Relaxed structures from a DFT study of an ordered monolayer of the carboxylic acid C19H38O2 (R-COOH → RCOO* + H*, R = octadecyl, H* on a surface anion) on bare monoclinic WO3(001)

They can include metastable forms, forms that only their symmetry keeps from distorting, and reference structures, such as a clean host or a free molecule. Many lattices were held, and may come from another functional. Learned potentials proposed many of the starting structures, and made any amorphous part.

A slab (38 C, 76 H, 52 O and 16 W atoms), relaxed in rev-vdW-DF2 with the first 32 atoms held:
182
Lattice="5.1873 5.2081 0 -5.2289 5.2081 0 0 0 60" pbc="T T F"
O -1.098 1.441 1.007
O -0.805 6.32 1
O -2.29 4.812 2.746
O 2.88 4.854 2.699
W -1.08 6.256 2.661
W 4.048 6.331 2.662
O -4.856 5.127 2.781
O -2.564 7.489 2.782
O 0.109 2.528 3.24
O 0.368 5.108 3.168
O 2.628 7.508 3.171
O 0.051 7.768 3.194
W 1.564 3.659 3.407
W -3.744 3.763 3.408
O 4.067 5.947 4.964
O -1.424 6.228 4.976
O 1.916 3.687 5.095
O -3.694 4.072 5.104
W -1.072 1.102 6.664
O 0.459 2.131 6.727
O -2.209 2.538 6.728
O 0.05 4.708 6.725
W -1.014 6.202 6.665
O 0.395 7.387 6.667
O 2.626 5.152 7.223
O -2.19 7.699 7.233
O -0.018 9.959 7.222
W 1.601 3.622 7.293
W -3.709 3.694 7.293
O -2.533 5.107 7.284
O -0.984 1.367 8.868
O -0.675 6.237 8.857
O 1.2 3.579 9.012
O 1.501 8.46 9.001
O -2.035 4.605 10.634
O 3.126 4.644 10.552
W -1.027 6.181 10.594
W 4.21 6.158 10.591
O -2.561 7.25 10.641
O -4.636 5.128 10.665
O 0.552 5.15 11.116
O 2.664 7.226 11.095
O 0.017 7.744 11.126
O 0.08 2.488 11.206
W 1.584 3.587 11.168
W 1.59 8.761 11.162
O 4.183 5.799 12.767
O -1.319 6.103 12.783
O 2.009 3.571 12.883
O -3.502 3.878 12.897
O 0.664 1.922 14.534
W -0.903 6.081 14.501
W 4.297 6.064 14.508
O 0.607 7.18 14.468
O -1.963 2.432 14.643
O 0.123 4.525 14.572
O 2.713 5.06 15.029
O -1.97 7.624 15.046
O 0.084 9.735 14.958
W -3.494 3.493 15.07
W 1.704 3.474 15.083
O -2.45 5.04 15.102
O -0.743 1.148 16.705
O -0.492 6.093 16.715
O 1.346 3.407 16.805
O 1.617 8.368 16.801
H -2.837 5.651 17.658
C -0.986 6.672 17.71
H 0.465 7.94 17.713
C -1.138 1.583 17.805
H 0.285 2.875 17.802
H 2.232 5.718 17.8
O -0.364 7.684 18.279
O -0.465 2.534 18.425
C -2.247 6.233 18.383
C 2.865 6.242 18.533
H -2.819 7.123 18.689
H 2.301 7.085 18.961
H 3.926 4.488 19.273
H -1.224 4.561 19.321
H -3.717 4.198 19.399
H 1.463 4.124 19.484
C -1.92 5.364 19.616
C 3.268 5.281 19.666
C -3.182 4.735 20.204
C 2.018 4.652 20.281
H 3.841 5.832 20.436
H -1.404 5.979 20.376
H 1.341 5.449 20.644
H -3.872 5.528 20.553
H -2.144 3.016 21.008
H 0.571 7.717 21.023
H 0.576 2.44 21.105
H -2.181 8.13 21.075
C -2.886 3.765 21.348
C 2.318 3.68 21.419
C 1.063 2.98 21.941
C 1.054 8.255 21.864
H 2.814 4.221 22.25
H -2.401 4.309 22.183
H 0.312 9.002 22.205
H 0.328 3.738 22.274
H -0.356 0.72 22.732
H -0.354 5.983 22.658
H 2.106 6.541 22.666
H -3.123 6.478 22.762
C 1.348 7.276 22.999
C 1.346 2.009 23.085
C 0.109 6.535 23.501
C 0.102 1.272 23.578
H -0.652 7.268 23.832
H 1.812 7.822 23.844
H -0.659 2.006 23.905
H 1.804 2.56 23.93
H -1.29 4.26 24.302
H 1.17 4.831 24.313
H 3.883 4.21 24.375
H -4.072 4.774 24.392
C 0.405 5.562 24.641
C -4.836 5.507 24.719
C -0.83 4.817 25.144
C 4.343 4.763 25.218
H -1.594 5.549 25.471
H 3.58 5.496 25.547
H 0.864 6.117 25.484
H -4.378 6.061 25.563
H -2.235 2.554 25.954
H 0.228 3.114 25.962
H -2.294 7.711 26.026
H 0.169 8.264 26.03
C -0.534 3.849 26.288
C -0.59 9 26.359
C -1.772 3.111 26.793
C -1.828 8.264 26.866
H -2.532 3.848 27.118
H -0.072 4.405 27.128
H 2.643 3.794 27.195
H -0.125 9.554 27.199
H -0.728 1.402 27.617
H 1.992 6.074 27.606
H -3.248 6.017 27.68
H -0.783 6.552 27.681
C -1.483 2.144 27.941
C -1.535 7.295 28.01
C 2.458 6.627 28.446
C -2.78 6.571 28.519
H 1.696 2.109 28.841
H -1.017 2.7 28.779
H 1.705 7.373 28.768
H -1.064 7.849 28.846
H 1.014 4.392 29.249
H -4.225 4.344 29.319
H -1.755 4.853 29.35
H 3.482 4.908 29.275
C 2.733 5.658 29.595
C -2.504 5.603 29.669
C 1.475 4.946 30.091
C -3.763 4.893 30.164
H 0.725 5.7 30.4
H 3.201 6.207 30.437
H -4.512 5.647 30.474
H -2.038 6.154 30.51
H -0.013 2.748 30.908
H 2.462 3.213 30.936
H -2.778 3.157 31.004
H -0.066 7.902 30.957
C 1.727 3.98 31.248
C -3.514 3.923 31.317
C 0.456 3.294 31.749
C 0.398 8.442 31.805
H -0.275 4.064 32.055
H 2.203 4.526 32.087
H -0.335 9.212 32.109
H -3.045 4.465 32.162
H 1.434 1.551 32.626
H 1.363 6.691 32.678
C 0.709 2.332 32.909
C 0.64 7.474 32.961
H -0.218 1.829 33.23
H -0.291 6.973 33.273
H 1.121 2.865 33.781
H 1.048 8 33.839

A slab (38 C, 76 H, 52 O and 16 W atoms), relaxed in rev-vdW-DF2 with the first 32 atoms held:
182
Lattice="5.1873 5.2081 0 -5.2289 5.2081 0 0 0 60" pbc="T T F"
O -1.098 1.441 1.007
O -0.805 6.32 1
O -2.29 4.812 2.746
O 2.88 4.854 2.699
W -1.08 6.256 2.661
W 4.048 6.331 2.662
O -4.856 5.127 2.781
O -2.564 7.489 2.782
O 0.109 2.528 3.24
O 0.368 5.108 3.168
O 2.628 7.508 3.171
O 0.051 7.768 3.194
W 1.564 3.659 3.407
W -3.744 3.763 3.408
O 4.067 5.947 4.964
O -1.424 6.228 4.976
O 1.916 3.687 5.095
O -3.694 4.072 5.104
W -1.072 1.102 6.664
O 0.459 2.131 6.727
O -2.209 2.538 6.728
O 0.05 4.708 6.725
W -1.014 6.202 6.665
O 0.395 7.387 6.667
O 2.626 5.152 7.223
O -2.19 7.699 7.233
O -0.018 9.959 7.222
W 1.601 3.622 7.293
W -3.709 3.694 7.293
O -2.533 5.107 7.284
O -0.984 1.367 8.868
O -0.675 6.237 8.857
O 1.211 3.597 9.014
O 1.464 8.51 9.012
O 3.133 4.647 10.611
W -1.036 6.179 10.596
W 4.16 6.213 10.598
O -2.578 7.252 10.639
O -2.057 4.614 10.656
O -4.665 5.157 10.813
O 2.603 7.224 10.969
O 0.541 5.161 11.131
O -0.012 7.758 11.133
O 0.047 2.525 11.166
W 1.584 3.591 11.18
W 1.546 8.787 11.178
O -1.364 6.147 12.796
O 4.024 6.051 12.793
O 1.953 3.523 12.904
O -3.41 3.705 12.927
O 0.054 4.509 14.532
W 4.236 6.017 14.533
W -1.041 6.063 14.531
O 0.547 7.122 14.577
O 0.013 9.696 14.679
O 0.562 1.908 14.751
O 2.66 5.067 15.023
O -2.007 2.375 15.101
W 1.594 3.5 15.149
O -2.549 5.017 15.059
O -2.067 7.62 15.092
W 1.62 8.614 15.126
O -0.584 5.879 16.666
O 1.216 8.636 16.83
O 1.308 3.61 16.871
O 4.699 5.631 17.007
H 0.131 10.08 17.002
H -1.207 2.951 17.565
H -1.495 8.09 17.572
C -0.399 6.334 17.811
H 0.937 5.02 18.038
C -0.191 1.18 18.133
C -1.194 2.251 18.421
H 2.987 6.996 18.427
C -1.266 7.393 18.394
O 0.546 5.785 18.565
H -2.232 6.881 18.592
O 0.787 0.902 18.801
H -2.261 4.603 19.282
H 3.058 4.557 19.255
H 0.116 8.71 19.421
C -0.803 8.14 19.641
C -0.902 2.97 19.734
H 0.057 3.51 19.651
C -2.019 3.93 20.126
C 3.308 3.876 20.094
H 2.391 3.281 20.277
H -2.946 3.352 20.308
H -0.755 2.224 20.534
H -0.559 7.43 20.45
H 2.126 6.211 20.889
H -3.2 6.25 20.975
H 4.509 5.341 21.142
H -0.801 5.387 21.164
C 3.622 4.709 21.333
C -1.688 4.756 21.369
C 2.433 5.58 21.746
C -2.859 5.625 21.82
H 1.564 4.926 21.959
H -3.717 4.97 22.066
H 3.897 4.041 22.171
H -1.39 4.079 22.194
H 1.13 7.891 22.501
H 1.105 2.731 22.588
H -1.641 1.941 22.741
H -1.709 7.191 22.778
C -2.554 6.517 23.02
C 2.699 6.471 22.958
C 1.478 7.294 23.369
C 1.465 2.135 23.451
H 0.644 6.61 23.619
H 0.633 1.451 23.711
H 3.023 5.848 23.813
H -2.209 5.898 23.871
H 0.117 9.595 24.132
H 0.117 4.435 24.209
H -2.633 3.722 24.288
H 2.554 3.766 24.365
C 1.741 8.227 24.55
C 1.739 3.066 24.629
C 0.508 9.015 24.991
C 0.508 3.857 25.07
H -0.298 8.309 25.271
H -0.299 3.152 25.351
H 2.119 7.635 25.406
H 2.117 2.473 25.485
H -0.834 0.882 25.771
H -0.874 6.142 25.844
H -3.613 5.471 25.872
H 1.575 5.522 25.949
C -4.406 4.754 26.158
C 0.781 4.805 26.235
C 4.773 5.519 26.623
C -0.457 5.571 26.698
H 3.986 4.799 26.921
H -3.994 4.176 27.009
H -1.245 4.851 26.993
H 1.191 4.227 27.087
H -1.819 2.575 27.412
H 0.638 1.998 27.482
H -1.865 7.831 27.49
H 0.594 7.257 27.558
C -0.138 1.268 27.783
C -0.181 6.526 27.858
C -1.383 2.011 28.261
C -1.427 7.267 28.338
H 0.296 0.699 28.629
H -2.198 6.531 28.639
H 3.032 6.485 28.562
H 0.253 5.956 28.703
H -2.824 4.249 29.042
H -0.361 3.719 29.116
H 2.358 4.292 29.119
H -0.406 8.975 29.193
C -1.121 2.974 29.42
C -1.165 8.229 29.497
C -2.384 3.692 29.893
C 2.801 3.738 29.97
H 2.043 8.149 30.184
H -0.674 2.418 30.268
H 2.043 2.987 30.265
H -0.718 7.672 30.345
H -3.881 5.891 30.676
H 1.29 5.923 30.75
H -1.411 5.421 30.76
H 3.768 5.475 30.829
C -2.153 4.655 31.056
C 3.031 4.705 31.13
C -3.435 5.343 31.527
C 1.747 5.387 31.603
H -4.176 4.573 31.813
H -1.698 4.107 31.905
H 1.014 4.613 31.899
H 3.492 4.163 31.979
H -2.479 7.084 32.43
H 2.69 7.145 32.484
C -3.211 6.303 32.694
C 1.968 6.359 32.76
H 1.084 1.597 32.993
H 1.03 6.855 33.06
H -2.821 5.768 33.576
H 2.369 5.837 33.644

A slab (38 C, 76 H, 52 O and 16 W atoms), relaxed in rev-vdW-DF2 with the first 32 atoms held:
182
Lattice="5.1873 5.2081 0 -5.2289 5.2081 0 0 0 60" pbc="T T F"
O -1.098 1.441 1.007
O -0.805 6.32 1
O -2.29 4.812 2.746
O 2.88 4.854 2.699
W -1.08 6.256 2.661
W 4.048 6.331 2.662
O -4.856 5.127 2.781
O -2.564 7.489 2.782
O 0.109 2.528 3.24
O 0.368 5.108 3.168
O 2.628 7.508 3.171
O 0.051 7.768 3.194
W 1.564 3.659 3.407
W -3.744 3.763 3.408
O 4.067 5.947 4.964
O -1.424 6.228 4.976
O 1.916 3.687 5.095
O -3.694 4.072 5.104
W -1.072 1.102 6.664
O 0.459 2.131 6.727
O -2.209 2.538 6.728
O 0.05 4.708 6.725
W -1.014 6.202 6.665
O 0.395 7.387 6.667
O 2.626 5.152 7.223
O -2.19 7.699 7.233
O -0.018 9.959 7.222
W 1.601 3.622 7.293
W -3.709 3.694 7.293
O -2.533 5.107 7.284
O -0.984 1.367 8.868
O -0.675 6.237 8.857
O 1.198 3.579 9.011
O 1.502 8.458 9.001
O 3.125 4.642 10.548
O -2.034 4.603 10.632
W -1.028 6.18 10.594
W 4.212 6.152 10.59
O -2.562 7.249 10.637
O -4.634 5.127 10.662
O 0.552 5.149 11.115
O 2.664 7.223 11.096
O 0.017 7.745 11.126
O 0.079 2.486 11.206
W 1.581 3.585 11.165
W 1.593 8.756 11.161
O 4.181 5.791 12.764
O -1.322 6.105 12.779
O 2.009 3.567 12.88
O -3.499 3.879 12.895
O 0.661 1.916 14.529
W -0.901 6.085 14.496
W 4.293 6.054 14.506
O 0.609 7.179 14.461
O -1.961 2.428 14.639
O 0.122 4.524 14.564
O 2.71 5.056 15.025
O -1.974 7.622 15.042
O 0.085 9.729 14.955
W -3.488 3.493 15.067
W 1.695 3.468 15.078
O -2.448 5.039 15.1
O -0.745 1.135 16.7
O -0.488 6.095 16.702
O 1.333 3.401 16.799
O 1.62 8.365 16.797
H -2.849 5.682 17.626
C -0.983 6.675 17.696
H 0.478 7.932 17.706
C -1.14 1.56 17.803
H 0.281 2.852 17.805
H 2.222 5.708 17.786
O -0.354 7.677 18.271
O -0.465 2.505 18.429
C -2.25 6.244 18.36
C 2.859 6.22 18.525
H -2.808 7.139 18.679
H 2.3 7.065 18.958
H 3.883 4.439 19.251
H -1.263 4.538 19.274
H -3.758 4.221 19.363
H 1.408 4.138 19.474
C -1.939 5.353 19.58
C 3.245 5.245 19.652
C -3.213 4.749 20.168
C 1.984 4.644 20.271
H -1.406 5.948 20.345
H 3.835 5.778 20.421
H -3.887 5.556 20.515
H 1.331 5.457 20.645
H -2.208 3.011 20.977
H 0.498 7.761 20.996
H -2.27 8.08 21.045
H 0.474 2.476 21.099
C -2.935 3.777 21.314
C 2.26 3.655 21.401
C 0.991 8.295 21.833
C 0.986 2.998 21.932
H -2.438 4.314 22.145
H 2.784 4.173 22.229
H 0.264 9.06 22.169
H 0.281 3.783 22.27
H -0.465 6.059 22.635
H 2.007 6.564 22.648
H -0.509 0.789 22.739
H -3.258 6.459 22.749
C 1.263 7.317 22.975
C 1.241 2.018 23.075
C 0.006 6.607 23.476
C -0.027 1.329 23.579
H -0.739 7.361 23.798
H 1.737 7.859 23.818
H -0.759 2.094 23.903
H 1.725 2.553 23.916
H -1.461 4.385 24.295
H 1.015 4.878 24.303
H 3.677 4.323 24.396
H -4.26 4.801 24.404
C 0.274 5.636 24.625
C 0.232 0.354 24.727
C -0.986 4.934 25.132
C 4.158 4.866 25.234
H -1.726 5.693 25.453
H 0.75 6.183 25.463
H 0.711 0.898 25.566
H 3.422 5.627 25.56
H -2.461 2.722 25.957
H 0.017 3.204 25.964
H -2.553 7.864 26.061
H -0.073 8.335 26.054
C -0.721 3.965 26.284
C -0.805 9.099 26.381
C -1.983 3.27 26.794
C 3.162 3.2 26.896
H -2.719 4.033 27.113
H -0.242 4.513 27.12
H 2.43 3.965 27.221
H -0.32 9.642 27.216
H -0.991 1.533 27.629
H 1.717 6.276 27.62
H -3.561 6.215 27.73
H -1.077 6.666 27.72
C -1.724 2.301 27.947
C -1.804 7.436 28.045
C 2.195 6.826 28.456
C -3.07 6.757 28.564
H -1.242 2.848 28.782
H 1.462 7.596 28.766
H 1.434 2.321 28.886
H -1.313 7.98 28.877
H 0.694 4.631 29.263
H 3.17 5.089 29.311
H -4.582 4.578 29.38
H -2.098 5.008 29.394
C 2.437 5.86 29.617
C -2.82 5.784 29.716
C 1.156 5.184 30.105
C -4.099 5.116 30.22
H 0.42 5.96 30.394
H 0.408 0.688 30.53
H 2.908 6.405 30.459
H -2.331 6.321 30.553
H -0.391 3.026 30.919
H 2.088 3.438 30.985
H -0.481 8.196 31.029
H -3.17 3.35 31.061
C 1.368 4.226 31.277
C -3.877 4.142 31.377
C 0.071 3.576 31.761
C 0.015 8.708 31.876
H -0.651 4.368 32.037
H 1.841 4.77 32.118
H -3.383 4.671 32.216
H -0.683 9.503 32.199
H 0.984 1.824 32.687
H 0.917 6.905 32.709
C 0.275 2.629 32.943
C 0.235 7.716 33.016
H -0.671 2.157 33.254
H -0.71 7.254 33.343
H 0.684 3.167 33.814
H 0.686 8.212 33.891

A slab (19 C, 38 H, 50 O and 16 W atoms), relaxed in rev-vdW-DF2 with the first 32 atoms held:
123
Lattice="5.1873 5.2081 0 -5.2289 5.2081 0 0 0 60" pbc="T T F"
O -1.098 1.441 1.007
O -0.805 6.32 1
O -2.29 4.812 2.746
O 2.88 4.854 2.699
W -1.08 6.256 2.661
W 4.048 6.331 2.662
O -4.856 5.127 2.781
O -2.564 7.489 2.782
O 0.109 2.528 3.24
O 0.368 5.108 3.168
O 2.628 7.508 3.171
O 0.051 7.768 3.194
W 1.564 3.659 3.407
W -3.744 3.763 3.408
O 4.067 5.947 4.964
O -1.424 6.228 4.976
O 1.916 3.687 5.095
O -3.694 4.072 5.104
W -1.072 1.102 6.664
O 0.459 2.131 6.727
O -2.209 2.538 6.728
O 0.05 4.708 6.725
W -1.014 6.202 6.665
O 0.395 7.387 6.667
O 2.626 5.152 7.223
O -2.19 7.699 7.233
O -0.018 9.959 7.222
W 1.601 3.622 7.293
W -3.709 3.694 7.293
O -2.533 5.107 7.284
O -0.984 1.367 8.868
O -0.675 6.237 8.857
O 1.188 3.592 9.011
O 1.502 8.457 9.001
O 3.104 4.659 10.55
O -2.054 4.614 10.639
W -1.056 6.195 10.579
W 4.218 6.152 10.592
O -2.572 7.272 10.609
O -4.645 5.116 10.661
O 0.518 5.153 11.144
O 2.674 7.228 11.123
O 0.012 7.734 11.134
O 0.081 2.481 11.215
W 1.565 3.609 11.171
W 1.589 8.748 11.188
O 4.207 5.748 12.782
O -1.439 6.141 12.751
O 2.011 3.583 12.883
O -3.526 3.878 12.917
W -1.018 6.12 14.448
O 0.633 1.977 14.492
W 4.314 6.063 14.518
O -2.021 2.39 14.593
O 0.104 4.601 14.576
O 0.502 7.183 14.608
O 0.138 9.782 15.047
W 1.639 3.528 15.094
O 2.739 5.038 15.057
O -2.038 7.586 15.118
O -2.378 5.006 15.231
W 1.697 8.661 15.179
O -0.754 1.276 16.654
O 1.248 3.474 16.798
O 1.687 8.264 16.859
H -1.4 8.981 17.453
C -0.857 1.315 17.895
H 0.342 2.796 17.936
H -2.256 6.665 18.2
H 2.482 5.63 18.344
C 3.996 4.088 18.496
O -0.216 2.238 18.584
C 3.531 5.544 18.682
H -0.147 9.212 18.681
H -3.003 4.352 19.039
H -0.826 6.596 19.248
C -1.889 6.905 19.219
H 2.147 3.474 19.42
C -2.012 8.406 19.463
H 3.574 5.825 19.743
H 1.38 7.306 19.897
H -1.636 4.232 20.148
C -2.674 4.608 20.065
H -3.744 6.474 20.227
C -2.697 6.12 20.253
H -1.69 8.634 20.499
H 0.559 5.04 20.708
C 1.673 7.575 20.93
H 2.722 7.244 21.048
H 0.583 9.447 20.977
C -3.56 3.884 21.08
H -2.323 6.368 21.267
H -0.23 2.744 21.529
C 0.868 5.299 21.74
H 1.92 4.967 21.833
H -0.252 7.151 21.825
C 0.798 6.815 21.923
H -3.251 4.162 22.107
H 4.137 5.673 22.368
H 1.137 2.68 22.644
C 0.083 3.009 22.558
H -1.045 4.852 22.643
C 0.008 4.524 22.735
H 1.102 7.075 22.956
H 3.377 3.396 23.21
C -0.717 0.729 23.392
H 0.333 0.389 23.463
H -1.823 2.587 23.489
C -0.773 2.246 23.567
H 0.315 4.788 23.766
H -2.662 6.311 24.021
C -1.547 8.869 24.242
H 2.57 5.516 24.337
H -0.498 8.529 24.342
C 3.622 5.178 24.411
H -0.447 2.505 24.593
C -2.363 6.593 25.045
H 1.759 3.246 25.133
C 2.803 2.9 25.235
H -1.34 6.214 25.203
H 3.956 5.446 25.433
H -3.03 6.064 25.745
H 3.11 3.159 26.265

A slab (19 C, 38 H, 50 O and 16 W atoms), relaxed in rev-vdW-DF2 with the first 32 atoms held:
123
Lattice="5.1873 5.2081 0 -5.2289 5.2081 0 0 0 60" pbc="T T F"
O -1.098 1.441 1.007
O -0.805 6.32 1
O -2.29 4.812 2.746
O 2.88 4.854 2.699
W -1.08 6.256 2.661
W 4.048 6.331 2.662
O -4.856 5.127 2.781
O -2.564 7.489 2.782
O 0.109 2.528 3.24
O 0.368 5.108 3.168
O 2.628 7.508 3.171
O 0.051 7.768 3.194
W 1.564 3.659 3.407
W -3.744 3.763 3.408
O 4.067 5.947 4.964
O -1.424 6.228 4.976
O 1.916 3.687 5.095
O -3.694 4.072 5.104
W -1.072 1.102 6.664
O 0.459 2.131 6.727
O -2.209 2.538 6.728
O 0.05 4.708 6.725
W -1.014 6.202 6.665
O 0.395 7.387 6.667
O 2.626 5.152 7.223
O -2.19 7.699 7.233
O -0.018 9.959 7.222
W 1.601 3.622 7.293
W -3.709 3.694 7.293
O -2.533 5.107 7.284
O -0.984 1.367 8.868
O -0.675 6.237 8.857
O 1.195 3.593 9.012
O 1.506 8.457 9.002
O -2.046 4.614 10.638
O 3.112 4.66 10.569
W -1.048 6.196 10.581
W 4.226 6.157 10.593
O -2.566 7.271 10.621
O -4.637 5.122 10.651
O 0.526 5.158 11.141
O 2.675 7.231 11.129
O 0.016 7.742 11.129
O 0.079 2.487 11.206
W 1.571 3.61 11.181
W 1.593 8.751 11.178
O 4.235 5.763 12.787
O -1.405 6.139 12.751
O 1.987 3.574 12.895
O -3.527 3.894 12.911
W 4.298 6.063 14.53
W -0.991 6.157 14.45
O 0.621 1.97 14.594
O -2.011 2.42 14.55
O 0.537 7.194 14.571
O 0.102 4.619 14.67
O 0.135 9.768 15.039
W -3.464 3.494 15.13
O 2.743 5.05 15.056
O -2.008 7.603 15.126
W 1.625 3.524 15.163
O -2.391 5.039 15.201
O -0.898 1.249 16.704
O 1.726 8.287 16.829
O 1.327 3.468 16.858
H -0.935 9.122 17.236
C 3.775 5.87 17.69
H 2.454 7.243 17.852
H -2.014 7.216 18.085
C 4.234 4.527 18.155
O 2.789 6.423 18.354
H 0.06 9.842 18.471
H -2.916 4.999 18.931
H 2.318 4.119 19.066
C -1.746 7.522 19.116
C 3.372 3.835 19.212
H -0.701 7.198 19.277
H 1.349 8.005 19.773
H 1.522 1.946 19.938
C -2.62 5.283 19.961
H -1.576 4.933 20.076
C -2.668 6.803 20.096
H 3.655 4.179 20.224
H 0.642 5.701 20.58
H -2.433 2.684 20.831
C 1.707 8.248 20.79
H -4.549 4.924 20.885
C -3.507 4.555 20.971
H -2.405 7.09 21.134
H -0.172 3.406 21.408
C 0.943 5.96 21.614
H 1.996 5.63 21.707
H -0.187 7.802 21.736
C 0.868 7.475 21.803
H -3.184 4.815 21.998
H -1.003 1.147 22.241
C 0.137 3.675 22.438
H 1.186 3.334 22.535
H -0.974 5.527 22.513
C 0.076 5.191 22.608
H 1.196 7.733 22.83
H 3.437 4.073 23.059
H 0.37 1.067 23.35
C -0.681 1.407 23.27
C -0.735 2.923 23.443
H -1.783 3.269 23.351
H 0.382 5.453 23.64
H -2.565 7.011 23.804
C 3.745 4.332 24.092
H 2.597 6.167 24.188
H -0.424 9.229 24.175
C 3.653 5.845 24.276
H -0.419 3.187 24.471
C -2.236 7.226 24.839
H -1.177 6.914 24.888
H 1.849 3.848 25.02
C 2.906 3.525 25.082
H 3.967 6.111 25.304
H -2.999 5.321 25.595
H 1.104 1.478 25.79
C -3.062 6.398 25.822
H 3.235 3.752 26.114
H -2.71 6.543 26.856

A slab (48 O and 16 W atoms), relaxed in rev-vdW-DF2 with the first 32 atoms held:
64
Lattice="5.1873 5.2081 0 -5.2289 5.2081 0 0 0 60" pbc="T T F"
O -1.098 1.441 1.007
O -0.805 6.32 1
O -2.29 4.812 2.746
O 2.88 4.854 2.699
W -1.08 6.256 2.661
W 4.048 6.331 2.662
O -4.856 5.127 2.781
O -2.564 7.489 2.782
O 0.109 2.528 3.24
O 0.368 5.108 3.168
O 2.628 7.508 3.171
O 0.051 7.768 3.194
W 1.564 3.659 3.407
W -3.744 3.763 3.408
O 4.067 5.947 4.964
O -1.424 6.228 4.976
O 1.916 3.687 5.095
O -3.694 4.072 5.104
W -1.072 1.102 6.664
O 0.459 2.131 6.727
O -2.209 2.538 6.728
O 0.05 4.708 6.725
W -1.014 6.202 6.665
O 0.395 7.387 6.667
O 2.626 5.152 7.223
O -2.19 7.699 7.233
O -0.018 9.959 7.222
W 1.601 3.622 7.293
W -3.709 3.694 7.293
O -2.533 5.107 7.284
O -0.984 1.367 8.868
O -0.675 6.237 8.857
O 1.206 3.581 9.015
O 1.505 8.464 9.004
O 3.115 4.654 10.574
W -1.027 6.183 10.586
W 4.217 6.157 10.583
O -2.044 4.613 10.653
O -4.64 5.12 10.671
O -2.555 7.263 10.659
O 0.537 5.148 11.128
O 2.679 7.23 11.124
O 0.022 7.735 11.137
O 0.082 2.479 11.216
W 1.582 3.59 11.2
W 1.592 8.756 11.2
O 4.212 5.742 12.768
O -1.364 6.104 12.779
O 1.974 3.578 12.92
O -3.525 3.869 12.934
W -0.995 6.124 14.489
W 4.276 6.059 14.487
O 0.504 7.226 14.647
O 0.564 1.982 14.701
O -2.021 2.365 14.725
O 0.147 4.635 14.724
O -2.04 7.574 15.128
O 0.124 9.844 15.129
W 1.653 3.524 15.244
O -2.374 5.008 15.221
O 2.793 5.049 15.163
W 1.67 8.696 15.245
O 1.359 3.456 16.93
O 1.647 8.352 16.922
